Relaxed structures: F-43m CuBr(100) on Fd-3m ZnCr2O4(100)

2 cells of CuBr(100) on 1 of ZnCr2O4(100), with [001] along [011]; the film is strained by +4.9% and +3.6% in the plane and −7.3% along its normal. The learned potential PET-MAD placed the film on the substrate, for up to three pairs of terminations. DFT then relaxed up to 6 Å on each side of the interface, with the rest of the substrate held and the rest of the film rigid, and the same atoms of each slab alone.

The interface (16 Br, 18 Cr, 16 Cu, 36 O and 9 Zn atoms), relaxed in r2SCAN+rVV10:
95
Lattice="5.8641 0 0 -0.0701 5.8637 0 0 0 53.76" pbc="T T F"
O 5.64 0.025 6.581
O 0.963 3.127 6.677
Cr 0.5 1.507 6.985
Zn 0.007 4.417 7.676
O 1.57 1.398 8.739
O 4.154 1.536 8.758
Cr 2.834 2.919 8.91
O 4.186 4.396 8.897
Cr 2.992 0.053 8.981
O 1.605 4.446 8.999
Zn 5.77 1.459 9.913
O 2.878 3.068 10.88
Cr 4.354 4.374 10.948
O 2.906 5.735 10.914
O 5.822 3.061 11.049
Cr 1.419 4.415 10.969
O -0.068 5.73 11.053
Zn 2.916 1.482 12.027
O 1.291 4.415 12.947
O 4.468 4.38 12.947
Cr 0 0 13.046
Cr -0.035 2.932 13.046
O 4.503 1.449 13.146
O 1.326 1.483 13.146
Zn 2.88 4.398 14.089
O 5.845 0.122 15.033
O -0.016 2.809 15.033
Cr 1.448 1.466 15.132
Cr 4.381 1.466 15.132
O 2.913 0.122 15.231
O 2.916 2.809 15.231
Zn -0.052 4.398 16.175
O 1.571 1.449 17.118
O 4.258 1.483 17.118
Cr 2.932 0 17.218
Cr 2.897 2.932 17.218
O 1.536 4.38 17.317
O 4.223 4.415 17.317
Zn -0.018 1.466 18.26
O 2.878 3.054 19.204
O 2.881 5.741 19.204
Cr 1.413 4.398 19.303
Cr 4.346 4.398 19.303
O 5.81 3.054 19.402
O -0.051 5.741 19.402
Zn 2.925 1.462 20.35
O 1.27 4.423 21.279
O 4.46 4.387 21.281
Cr 5.847 0.012 21.385
Cr 5.812 2.947 21.397
O 1.309 1.513 21.468
O 4.494 1.478 21.509
Zn 2.867 4.409 22.435
O 5.834 0.159 23.35
O 2.886 0.195 23.373
Cr 1.481 1.45 23.384
O -0.017 2.783 23.371
Cr 4.315 1.45 23.49
O 2.871 2.843 23.662
Zn 0.083 4.429 24.441
Cr 3.063 3.512 25.538
O 1.571 4.503 25.657
O 4.684 4.196 25.841
Br 3.966 1.219 26.055
Cu 5.589 3.275 27.236
Cu 1.307 5.512 27.23
Br 0.708 1.542 28.519
Br 3.291 4.425 28.65
Cu 4.978 5.829 29.602
Cu 2.085 2.979 30.143
Br 3.548 1.386 31.177
Br 0.445 4.431 31.177
Cu 4.909 2.927 32.497
Cu 1.942 5.859 32.497
Br 0.53 1.462 33.781
Br 3.427 4.394 33.781
Cu 1.977 2.927 35.103
Cu 4.874 5.859 35.103
Br 3.462 1.462 36.387
Br 0.495 4.394 36.387
Cu 4.909 2.927 37.708
Cu 1.942 5.859 37.708
Br 0.53 1.462 38.992
Br 3.427 4.394 38.992
Cu 1.977 2.927 40.314
Cu 4.874 5.859 40.314
Br 3.462 1.462 41.598
Br 0.495 4.394 41.598
Cu 4.927 2.939 42.969
Cu 1.924 5.848 42.969
Br 0.533 1.467 44.225
Br 3.429 4.397 44.215
Cu 1.409 3.504 45.226
Cu 5.449 5.294 45.227
Br 0.493 4.395 47.153

The strained slab of F-43m CuBr(100) alone (16 Br and 16 Cu atoms), relaxed in r2SCAN+rVV10:
32
Lattice="5.8641 0 0 -0.0701 5.8637 0 0 0 34.56" pbc="T T F"
Br 3.271 1.68 6.565
Cu 3.081 0.167 8.266
Cu 4.646 2.075 8.393
Br 0.767 1.401 9.397
Br 3.488 4.147 9.487
Cu 4.753 0.225 10.323
Cu 1.823 2.954 10.969
Br 3.467 1.47 12.024
Br 0.385 4.522 12.008
Cu 1.997 0.028 13.327
Cu 4.894 2.96 13.327
Br 0.515 1.495 14.611
Br 3.412 4.427 14.611
Cu 4.929 0.028 15.933
Cu 1.962 2.96 15.933
Br 3.447 1.495 17.217
Br 0.48 4.427 17.217
Cu 1.997 0.028 18.538
Cu 4.894 2.96 18.538
Br 0.515 1.495 19.822
Br 3.412 4.427 19.822
Cu 4.929 0.028 21.144
Cu 1.962 2.96 21.144
Br 3.447 1.495 22.428
Br 0.48 4.427 22.428
Cu 1.979 0.017 23.799
Cu 4.912 2.972 23.799
Br 3.414 4.43 25.045
Br 0.518 1.5 25.055
Cu 1.394 3.537 26.056
Cu 5.434 5.326 26.057
Br 0.478 4.427 27.982

The strained slab of F-43m CuBr(100) alone (16 Br and 16 Cu atoms), relaxed in r2SCAN+rVV10:
32
Lattice="5.8641 0 0 -0.0701 5.8637 0 0 0 32" pbc="T T F"
Br 3.924 1.681 6.692
Br 1.187 4.391 6.942
Cu 5.481 0.1 7.249
Cu 5.731 2.58 8.014
Cu 2.953 5.758 8.064
Br 1.346 1.381 9.511
Br 4.198 4.27 9.508
Cu 5.612 5.809 10.734
Cu 2.724 2.88 10.868
Br 4.207 1.403 12.103
Br 1.24 4.335 12.103
Cu 5.654 2.868 13.425
Cu 2.687 5.8 13.425
Br 1.275 1.403 14.709
Br 4.172 4.335 14.709
Cu 2.722 2.868 16.03
Cu 5.619 5.8 16.03
Br 4.207 1.403 17.314
Br 1.24 4.335 17.314
Cu 5.654 2.868 18.636
Cu 2.687 5.8 18.636
Br 1.275 1.403 19.92
Br 4.172 4.335 19.92
Cu 2.722 2.868 21.241
Cu 5.619 5.8 21.241
Br 4.172 1.357 22.506
Br 1.196 4.302 22.509
Cu 5.378 2.819 24.013
Cu 2.653 5.562 23.985
Cu 2.882 3.087 24.816
Br 1.309 1.449 25.086
Br 4.473 4.648 25.308

The interface (16 Br, 18 Cr, 16 Cu, 36 O and 9 Zn atoms), relaxed in r2SCAN+rVV10:
95
Lattice="5.8641 0 0 -0.0701 5.8637 0 0 0 56" pbc="T T F"
O 0.386 0.128 7.575
Cr 1.266 1.533 8.045
O 2.293 2.94 7.971
Zn -0.014 4.917 9.051
Cr 2.898 3.001 9.78
O 4.161 1.53 9.905
O 1.526 1.418 9.983
O 4.214 4.498 10.008
O 1.581 4.51 10.136
Cr 2.959 0.134 10.221
Zn 5.731 1.479 11.062
O 2.897 3.095 11.945
Cr 1.427 4.387 12.102
Cr 4.345 4.372 12.103
O 2.903 5.741 12.1
O 5.818 3.069 12.194
O 5.789 5.723 12.192
Zn 2.915 1.546 13.143
O 1.291 4.415 14.085
O 4.468 4.38 14.085
Cr 0 0 14.185
Cr -0.035 2.932 14.185
O 4.503 1.449 14.284
O 1.326 1.483 14.284
Zn 2.88 4.398 15.227
O 5.845 0.122 16.171
O -0.016 2.809 16.171
Cr 1.448 1.466 16.27
Cr 4.381 1.466 16.27
O 2.913 0.122 16.37
O 2.916 2.809 16.37
Zn -0.052 4.398 17.313
O 1.571 1.449 18.257
O 4.258 1.483 18.257
Cr 2.932 0 18.356
Cr 2.897 2.932 18.356
O 1.536 4.38 18.455
O 4.223 4.415 18.455
Zn -0.018 1.466 19.399
O 2.878 3.054 20.342
O 2.881 5.741 20.342
Cr 1.413 4.398 20.441
Cr 4.346 4.398 20.441
O 5.81 3.054 20.541
O -0.051 5.741 20.541
Zn 2.886 1.469 21.487
O 1.281 4.422 22.413
O 4.488 4.381 22.415
Cr 0.004 0.001 22.532
Cr -0.013 2.926 22.533
O 4.505 1.447 22.624
O 1.322 1.462 22.651
Zn 2.879 4.517 23.51
O 5.813 0.142 24.54
Cr 4.333 1.49 24.533
O -0.018 2.812 24.494
O 2.91 2.844 24.564
O 2.965 0.163 24.711
Cr 1.492 1.454 24.684
Zn 5.484 4.41 25.593
Cr 2.494 3.482 26.364
O 1.669 1.896 26.597
O 4.223 3.619 26.804
Br 0.973 4.958 27.624
Cu 2.564 1.166 28.106
Cu 4.926 2.923 28.361
Br 3.617 5.696 29.704
Br 0.647 2.367 29.945
Cu 2.131 4.152 30.862
Cu 4.965 1.074 31.384
Br 3.483 2.685 32.398
Br 0.645 5.46 32.416
Cu 2.105 1.134 33.727
Cu 5.002 4.066 33.727
Br 0.622 2.602 35.011
Br 3.519 5.533 35.011
Cu 5.037 1.134 36.333
Cu 2.07 4.066 36.333
Br 3.555 2.602 37.617
Br 0.587 5.533 37.617
Cu 2.105 1.134 38.938
Cu 5.002 4.066 38.938
Br 0.622 2.602 40.222
Br 3.519 5.533 40.222
Cu 5.037 1.134 41.544
Cu 2.07 4.066 41.544
Br 3.555 2.602 42.828
Br 0.587 5.533 42.828
Cu 2.123 1.147 44.199
Cu 4.984 4.055 44.199
Br 0.624 2.605 45.445
Br 3.523 5.538 45.455
Cu 4.469 1.712 46.456
Cu 2.645 3.501 46.457
Br 3.553 2.602 48.382
